Relaxed structures: Pm-3m ZrRu(110) on R-3c GaBO3(10-11)

3 cells of ZrRu(110) on 2 of GaBO3(10-11), with [1-10] along [1-210]; the film is strained by +0.3% and −0.7% in the plane and +0.4% along its normal. The learned potential PET-MAD placed the film on the substrate, for up to three pairs of terminations. DFT then relaxed up to 6 Å on each side of the interface, with the rest of the substrate held and the rest of the film rigid, and the same atoms of each slab alone.

The interface (18 B, 18 Ga, 54 O, 15 Ru and 15 Zr atoms), relaxed in r2SCAN+rVV10:
120
Lattice="4.5717 0 0 0 9.7914 0 0 0 43.2" pbc="T T F"
O 2.99 3.424 7.325
O 0.84 0.982 7.748
Ga 4.534 2.602 7.848
O 3.332 9.538 8.189
B 0.04 0.026 8.45
B 2.361 4.017 8.372
O 0.968 4.112 8.355
O 1.503 6.586 9.222
Ga 2.28 0.593 9.455
O 3.749 1.945 9.455
O 3.03 4.423 9.525
Ga 0.042 5.532 9.569
O 0.716 9.318 9.573
B 2.199 7 10.293
O 3.595 7.067 10.271
O 1.344 2.194 10.4
B 4.551 2.178 10.523
O 0.691 4.735 11.194
O 2.991 9.693 11.16
Ga 4.563 8.487 11.273
Ga 2.292 3.618 11.373
O 1.575 7.346 11.509
O 3.888 2.499 11.668
O 0.914 0.218 12.286
B 2.287 0.205 12.317
B 0.003 5.096 12.335
O 3.2 5.128 12.271
O 1.597 2.863 13.078
O 3.883 7.759 13.078
Ga 0 1.694 13.274
Ga 2.286 6.59 13.274
O 2.975 0.525 13.469
O 0.689 5.42 13.469
B 2.286 3.185 14.227
O 3.664 3.185 14.227
B 0 8.08 14.227
O 1.378 8.08 14.227
O 0.689 0.949 14.984
O 2.975 5.844 14.984
Ga 0 4.675 15.18
Ga 2.286 9.571 15.18
O 1.597 3.506 15.376
O 3.883 8.402 15.376
B 0 1.27 16.133
O 3.194 1.27 16.133
O 0.908 6.166 16.133
B 2.286 6.166 16.133
O 3.883 3.93 16.89
O 1.597 8.826 16.89
Ga 2.286 2.761 17.086
Ga 0 7.657 17.086
O 0.689 1.592 17.282
O 2.975 6.488 17.282
B 0 4.252 18.039
O 1.378 4.252 18.039
B 2.286 9.148 18.039
O 3.664 9.148 18.039
O 2.975 2.016 18.797
O 0.689 6.912 18.797
Ga 0 0.847 18.992
Ga 2.286 5.743 18.992
O 3.883 4.574 19.188
O 1.597 9.469 19.188
B 2.278 2.356 19.912
O 0.904 2.319 19.964
B 0.017 7.231 19.975
O 3.203 7.225 19.967
O 1.59 4.964 20.632
O 3.859 0.127 20.766
Ga 0.014 3.846 20.902
Ga 2.272 8.681 20.945
O 2.972 2.715 21.041
O 0.696 7.551 21.125
B 2.303 5.304 21.748
O 3.667 5.252 21.802
B 4.535 0.475 21.906
O 1.333 0.41 21.986
Ga 2.231 2.021 22.632
O 0.689 3.019 22.685
O 3.049 8.138 22.651
O 1.624 5.621 22.88
O 3.854 1.058 22.995
Ga 4.563 6.747 23.042
B 4.424 2.407 23.671
B 2.381 8.264 23.846
O 3.214 3.16 23.901
O 1.054 8.092 24.024
Ga 2.751 5.246 24.357
O 0.451 1.973 24.923
O 3.155 8.527 25.002
Zr 4.102 0.33 26.129
Zr 4.081 3.515 26.242
Zr 4.194 6.785 26.165
Ru 1.982 1.895 26.549
Ru 1.75 5.154 26.575
Ru 1.71 8.468 26.559
Zr 1.79 0.288 28.614
Ru 4.094 1.919 28.64
Zr 1.801 6.821 28.629
Ru 4.064 8.453 28.641
Zr 1.798 3.532 28.655
Ru 4.085 5.18 28.665
Zr 4.079 0.285 30.939
Ru 1.793 1.917 30.939
Zr 4.079 3.549 30.939
Ru 1.793 5.181 30.939
Zr 4.079 6.813 30.939
Ru 1.793 8.445 30.939
Zr 1.793 0.286 33.285
Ru 4.077 1.915 33.263
Zr 1.793 3.55 33.285
Ru 4.077 5.179 33.263
Zr 1.793 6.814 33.285
Ru 4.077 8.443 33.263
Ru 1.789 1.917 35.359
Ru 1.789 5.181 35.359
Ru 1.789 8.444 35.359
Zr 4.076 0.286 35.613
Zr 4.076 3.55 35.613
Zr 4.076 6.814 35.613

The strained slab of Pm-3m ZrRu(110) alone (15 Ru and 15 Zr atoms), relaxed in r2SCAN+rVV10:
30
Lattice="4.5717 0 0 0 9.7914 0 0 0 22.4" pbc="T T F"
Zr 3.752 3.163 6.576
Zr 3.752 6.426 6.576
Zr 3.752 9.69 6.576
Ru 1.465 1.531 6.785
Ru 1.465 4.794 6.785
Ru 1.465 8.058 6.785
Ru 3.751 1.53 8.905
Zr 1.466 3.162 8.885
Ru 3.751 4.794 8.905
Zr 1.466 6.426 8.885
Ru 3.751 8.058 8.905
Zr 1.466 9.69 8.885
Ru 1.466 1.531 11.198
Zr 3.752 3.163 11.198
Ru 1.466 4.795 11.198
Zr 3.752 6.426 11.198
Ru 1.466 8.058 11.198
Zr 3.752 9.69 11.198
Ru 3.75 1.529 13.521
Zr 1.466 3.164 13.543
Ru 3.75 4.793 13.521
Zr 1.466 6.428 13.543
Ru 3.75 8.057 13.521
Zr 1.466 9.691 13.543
Ru 1.462 1.53 15.618
Ru 1.462 4.794 15.618
Ru 1.462 8.058 15.618
Zr 3.749 3.164 15.872
Zr 3.749 6.428 15.872
Zr 3.749 9.692 15.872
